Tetragonal Rb2SeO2F4 from first principles

This crystal was modelled from Rb2TeO2F4 (I4/m; itself a constructed crystal) by replacing Te by Se.

How was it computed?
Structure relaxed by r2SCAN in our DFT code. Relaxed separately: the hybrid HSE06 (our DFT code), PBEsol (our DFT code) and the machine-learned potential SevenNet-0.

Computing times, on virtual CPUs of a shared AMD EPYC server
Method | k-points | One run
r2SCAN (our DFT code) | 6×6×6 | 45 s on 1 CPU
PBEsol (our DFT code) | 6×6×6 | 23 s on 1 CPU
MS-PBEl (VASP) | 6×6×6 | not given
r2SCAN+D3(BJ) (our DFT code) | 6×6×6 | 30 s on 1 CPU
HSE06 (our DFT code) | 3×3×3 | 38 s on 1 CPU
CAM-B3LYP (VASP) | 3×3×3 | not given
SevenNet-0 | n/a | under 1 s on 1 CPU
One run is the wall time to compute the 9-atom cell from scratch, at fixed geometry with those k-points, plus any analysis of its bands, orbitals and charges, which differs between methods. Semilocal runs correct the energies, forces and stresses of HSE06 (our DFT code) and CAM-B3LYP (VASP) for a coarse k-mesh, and a single run's time leaves them out.

The HSE06 k-mesh is coarse, which can put its gap about 0.05 eV off.

Where are the atoms?
The crystal is tetragonal, I4/mmm (No. 139), with a = 5.947 Å, c = 8.869 Å. Its sites are O 4e (0, 0, 0.185); F 8h (0.220, 0.220, 0); Rb 4d (0, 1/2, 1/4); Se 2a (0, 0, 0). Se has 4 F at 1.85 and 2 O at 1.64 Å.

What does the calculation predict?
Band gap (eV): r2SCAN gives 3.82, HSE06 gives 5.38, PBEsol gives 3.07
Formation energy (eV/atom): r2SCAN gives −1.991, HSE06 gives −1.873, PBEsol gives −1.893, SevenNet-0 gives −1.880
Volume per atom (Å³): r2SCAN gives 17.42, HSE06 gives 18.27, PBEsol gives 17.51, SevenNet-0 gives 18.78
Mean static permittivity: r2SCAN gives 5.0, PBEsol gives 5.8
Bulk modulus (GPa): HSE06 gives 17, PBEsol gives 18, SevenNet-0 gives 17
Harmonic-mean electron mass (m_e): r2SCAN gives 1.020, HSE06 gives 0.857, PBEsol gives 1.047
Long-wavelength refractive index: r2SCAN gives 1.47, PBEsol gives 1.50

In r2SCAN the gap is direct; the valence edge is mainly O p. CAM-B3LYP typically makes a semiconductor's gap 2.5 eV too wide. The hybrid CAM-B3LYP in the program VASP disagrees on the band gap, giving 8.42 eV. LDA in the program GPAW disagrees on the volume per atom, giving 15.35 Å³.

What is known of its stability?
At 0 K, r2SCAN finds no imaginary vibration at the zone centre.